Relaxed structures: P4/nmm BiOCl(001) on Cmc21 SrBi2Ta2O9(100)

2 cells of BiOCl(001) on 1 of SrBi2Ta2O9(100), with [1-10] along [001]; the film is strained by +0.5% and +0.2% in the plane and −0.2% along its normal. The learned potential PET-MAD placed the film on the substrate, for up to three pairs of terminations. DFT then relaxed up to 6 Å on each side of the interface, with the rest of the substrate held and the rest of the film rigid, and the same atoms of each slab alone.

The interface (20 Bi, 12 Cl, 48 O, 4 Sr and 8 Ta atoms), relaxed in r2SCAN+rVV10:
92
Lattice="5.518 0 0 0 5.5331 0 0 0 60.48" pbc="T T F"
O 1.394 0.342 6.967
O 4.155 5.213 6.967
Bi 5.297 0.95 8.076
Bi 2.537 4.596 8.064
O 2.872 0.779 9.377
O 0.115 4.758 9.377
O 4.294 2.709 11.117
O 1.533 2.82 11.123
Ta 2.834 1.353 11.179
Ta 0.074 4.178 11.177
O 1.445 0.042 11.637
O 4.205 5.49 11.638
Sr 0.034 1.392 13.255
O 2.891 1.611 13.255
O 0.132 3.922 13.255
Sr 2.792 4.141 13.255
O 1.41 0.084 14.967
O 4.169 5.449 14.967
Ta 2.833 1.373 15.356
O 4.364 2.648 15.355
O 1.605 2.885 15.355
Ta 0.073 4.16 15.356
O 2.911 1.032 17.205
O 0.152 4.501 17.205
Bi 5.305 1.216 18.199
Bi 2.546 4.317 18.199
O 4.055 2.712 19.411
O 1.296 2.821 19.411
O 1.296 0.055 19.476
O 4.055 5.478 19.476
Bi 2.546 1.55 20.687
Bi 5.305 3.983 20.687
O 0.152 1.734 21.682
O 2.911 3.799 21.682
O 1.605 0.118 23.531
Ta 0.073 1.393 23.53
Ta 2.833 4.14 23.53
O 4.364 5.415 23.531
O 4.169 2.682 23.919
O 1.41 2.851 23.919
O 0.132 1.156 25.632
Sr 2.792 1.375 25.632
Sr 0.034 4.158 25.632
O 2.891 4.378 25.632
O 4.197 2.728 27.229
O 1.439 2.804 27.229
Ta 0.093 1.421 27.706
Ta 2.853 4.112 27.706
O 1.521 0.034 27.792
O 4.28 5.499 27.792
O 0.036 2.071 29.481
O 2.795 3.462 29.481
Bi 3.328 1.797 30.835
Bi 0.569 3.736 30.834
O 1.528 2.179 31.811
O 4.285 3.357 31.81
Cl 4.074 1.169 33.707
Cl 1.316 4.367 33.706
Bi 1.321 1.384 35
Bi 4.08 4.151 35.001
O 2.693 0.001 36.245
O 5.452 0.002 36.246
O 2.696 2.766 36.252
O 5.455 2.768 36.252
Bi 4.075 1.39 37.497
Bi 1.316 4.147 37.496
Cl 1.313 1.384 38.824
Cl 4.072 4.151 38.824
Cl 4.073 1.385 41.006
Cl 1.314 4.152 41.006
Bi 1.313 1.385 42.329
Bi 4.072 4.152 42.329
O 2.693 0.001 43.583
O 5.452 0.002 43.583
O 2.693 2.768 43.583
O 5.452 2.767 43.583
Bi 4.075 1.386 44.837
Bi 1.316 4.153 44.837
Cl 1.313 1.384 46.16
Cl 4.072 4.151 46.16
Cl 4.073 1.385 48.341
Cl 1.314 4.152 48.341
Bi 1.309 1.39 49.672
Bi 4.068 4.157 49.672
O 2.691 0.004 50.918
O 5.449 0.004 50.915
O 2.69 2.771 50.915
O 5.45 2.771 50.918
Bi 4.071 1.388 52.164
Bi 1.312 4.154 52.164
Cl 1.313 1.387 53.532
Cl 4.072 4.154 53.532

The strained slab of P4/nmm BiOCl(001) alone (12 Bi, 12 Cl and 12 O atoms), relaxed in r2SCAN+rVV10:
36
Lattice="5.518 0 0 0 5.5331 0 0 0 33.6" pbc="T T F"
Cl 1.31 4.151 6.849
Cl 4.07 1.385 6.851
Bi 1.31 1.385 8.22
Bi 4.069 4.152 8.22
O 2.688 0.002 9.468
O 5.449 0.001 9.466
O 2.689 2.768 9.467
O 5.448 2.768 9.467
Bi 4.067 1.388 10.711
Bi 1.308 4.154 10.711
Cl 1.313 1.383 12.043
Cl 4.072 4.149 12.043
Cl 4.073 1.383 14.224
Cl 1.314 4.15 14.224
Bi 1.312 1.384 15.548
Bi 4.072 4.15 15.548
O 5.452 0 16.802
O 2.692 2.767 16.802
O 5.451 2.766 16.802
O 2.692 5.532 16.802
Bi 4.075 1.385 18.055
Bi 1.316 4.151 18.055
Cl 1.313 1.383 19.378
Cl 4.072 4.149 19.378
Cl 4.073 1.383 21.56
Cl 1.314 4.15 21.56
Bi 1.309 1.389 22.891
Bi 4.068 4.155 22.891
O 2.69 0.003 24.136
O 5.449 0.003 24.134
O 2.69 2.769 24.134
O 5.449 2.769 24.136
Bi 4.071 1.386 25.383
Bi 1.312 4.153 25.383
Cl 1.313 1.386 26.751
Cl 4.072 4.152 26.751
